Relaxed surfaces of CrGaTe3 (R-3)

Miller indices refer to the conventional cell with roughly a = 6.9 Å, c = 20.6 Å. A slab's termination, or an adsorbate's site, needn't be the most stable one. Unless it was free, the lattice is the bulk crystal's, which may come from another functional.

A (0001) slab (4 Cr, 4 Ga and 12 Te atoms, net moment 12 μB), relaxed in r2SCAN+rVV10:
20
Lattice="6.9516 0 0 -3.4758 6.0202 0 0 0 24.4193" pbc="T T F"
Te 4.398 0.007 7.113
Te 1.283 2.208 7.113
Te 4.746 3.805 7.113
Ga 0 0 7.309
Cr 3.476 2.007 8.785
Cr 0 4.013 8.762
Ga 0 0 10.325
Te -1.27 2.223 10.436
Te 2.186 3.809 10.436
Te -0.916 6.009 10.436
Te 4.766 0.205 13.984
Te 1.27 1.791 13.984
Te 4.391 4.025 13.984
Ga 0 4.013 14.094
Cr 3.476 2.007 15.635
Cr 0 0 15.657
Ga 0 4.013 17.11
Te 2.205 0.208 17.306
Te 5.669 1.806 17.306
Te 2.553 4.006 17.306
